Relaxed structures from a DFT study of N in place of O at the 180° domain wall on (010) in polar orthorhombic (Pca21) Hf0.5Zr0.5O2

They can include metastable forms and reference structures, such as a clean host or a free molecule. Learned potentials proposed many of the starting structures, and made any amorphous part.

The defect with the wall at one place (Hf28NO111Zr28, charge -1), relaxed in r2SCAN+rVV10:
168
Lattice="5.0629 5.2509 0 -5.0629 5.2509 0 0.001 0.0001 35.2089" pbc="T T T"
O -1.212 1.373 0.22
O -3.76 6.504 0.223
O 1.303 6.504 0.223
O -1.212 6.624 0.22
Hf 0.083 2.803 1.153
Zr -2.451 5.075 1.159
Zr 2.612 5.074 1.159
Hf 0.083 8.054 1.153
O -3.102 3.271 2.105
O 1.961 3.271 2.105
O -0.561 4.558 2.133
O -0.561 9.808 2.133
O -0.548 1.929 2.873
O -3.092 5.902 2.897
O 1.971 5.902 2.897
O -0.548 7.18 2.873
Hf 0.108 0.171 3.858
Hf 0.108 5.421 3.859
Zr -2.423 7.708 3.853
Zr 2.64 7.708 3.853
O -1.145 3.854 4.814
O -3.691 4.02 4.812
O 1.372 4.02 4.812
O -1.144 9.105 4.814
O -1.152 1.228 5.218
O -1.152 6.479 5.218
O -3.699 6.647 5.22
O 1.364 6.647 5.22
Hf 0.107 2.794 6.196
Zr -2.425 5.085 6.204
Zr 2.638 5.085 6.204
Hf 0.107 8.046 6.195
O -3.117 3.291 7.157
O 1.946 3.291 7.157
O -0.575 4.54 7.183
O -0.574 9.792 7.184
O -0.58 1.91 7.878
O -3.123 5.922 7.904
O 1.939 5.923 7.902
O -0.582 7.16 7.877
Hf 0.105 0.166 8.9
Hf 0.105 5.42 8.898
Zr -2.425 7.714 8.895
Zr 2.637 7.715 8.895
O -3.686 4.032 9.849
O 1.377 4.032 9.847
O -1.139 9.096 9.849
O -1.14 3.849 9.851
O -1.157 1.225 10.242
O -1.155 6.475 10.244
O -3.702 6.653 10.246
O 1.359 6.655 10.242
Hf 0.109 2.797 11.239
Zr 2.637 5.088 11.249
Hf 0.105 8.043 11.246
Zr -2.423 5.088 11.252
O -3.121 3.295 12.191
O 1.944 3.293 12.192
O -0.578 4.543 12.222
O -0.58 9.793 12.215
O -0.59 1.908 12.902
O -3.134 5.929 12.939
O 1.918 5.935 12.925
O -0.596 7.159 12.914
Hf 0.099 0.164 13.937
Zr -2.443 7.72 13.948
Zr 2.631 7.714 13.937
Hf 0.098 5.415 13.952
O -1.157 3.851 14.891
O -3.7 4.021 14.878
O 1.389 4.05 14.874
O -1.143 9.094 14.883
O 3.893 6.46 15.243
O -1.169 6.48 15.286
O -3.714 6.64 15.296
O 1.353 6.654 15.286
Hf 0.086 2.778 16.321
Zr -2.439 5.077 16.282
Zr 2.646 5.098 16.294
Hf 0.086 8.039 16.282
O -3.159 3.298 17.227
O 1.959 3.284 17.214
O -0.593 4.572 17.248
O -0.593 9.762 17.255
N -0.615 1.898 17.979
O -3.098 5.889 18.022
O 1.86 5.896 17.984
O -0.615 7.169 17.977
Zr 2.665 7.673 18.914
Hf 0.068 0.206 18.955
Hf 0.055 5.426 18.976
Zr -2.477 7.706 18.959
O 1.321 4 19.928
O -1.199 9.117 19.932
O -1.191 3.881 19.953
O -3.731 4.01 19.961
O -1.179 1.232 20.42
O -1.185 6.503 20.355
O -3.719 6.631 20.369
O 1.337 6.609 20.357
Hf 0.07 2.793 21.287
Zr -2.461 5.071 21.287
Zr 2.603 5.071 21.294
Hf 0.092 8.053 21.267
O -3.111 3.269 22.278
O 1.943 3.269 22.266
O -0.566 4.55 22.294
O -0.572 9.792 22.299
O -0.56 7.184 23.034
O -0.555 1.94 23.054
O -3.104 5.886 23.072
O 1.964 5.886 23.075
Hf 0.081 0.174 23.989
Hf 0.081 5.43 23.988
Zr -2.449 7.694 23.978
Zr 2.613 7.696 23.988
O 1.31 3.88 24.948
O -1.206 3.994 24.953
O 1.309 9.132 24.952
O -1.206 9.241 24.953
O -1.175 1.245 25.404
O -1.175 6.5 25.398
O -3.721 6.626 25.398
O 1.339 6.626 25.399
Hf 0.044 2.8 26.303
Zr -2.488 5.075 26.309
Zr 2.575 5.072 26.309
Hf 0.042 8.052 26.306
O -1.834 3.27 27.28
O -4.375 4.552 27.309
O 0.687 4.552 27.308
O -1.834 8.521 27.282
O 0.666 1.933 28.052
O -1.852 5.894 28.076
O 3.209 5.893 28.077
O 0.666 7.184 28.053
Hf 0.016 0.171 29.011
Hf 0.017 5.421 29.011
Zr -2.515 7.701 29.004
Zr 2.548 7.701 29.002
O 1.28 3.858 29.984
O -1.236 4.009 29.981
O 3.827 4.009 29.981
O 1.28 9.109 29.984
O -1.245 1.386 30.402
O -3.792 6.482 30.4
O 1.271 6.482 30.4
O -1.245 6.637 30.402
Hf 0.019 2.795 31.342
Zr -2.513 5.078 31.348
Zr 2.55 5.079 31.349
Hf 0.019 8.046 31.342
O -1.847 3.274 32.307
O 0.671 4.554 32.331
O -1.847 8.525 32.307
O 0.671 9.804 32.331
O 0.681 1.933 33.075
O -1.842 5.893 33.103
O 3.221 5.893 33.103
O 0.681 7.184 33.075
Hf 0.039 0.177 34.048
Hf 0.039 5.428 34.048
Zr -2.49 7.699 34.043
Zr 2.573 7.699 34.043
O -1.181 3.879 34.983
O -3.729 3.998 34.985
O 1.334 3.998 34.985
O -1.181 9.13 34.983
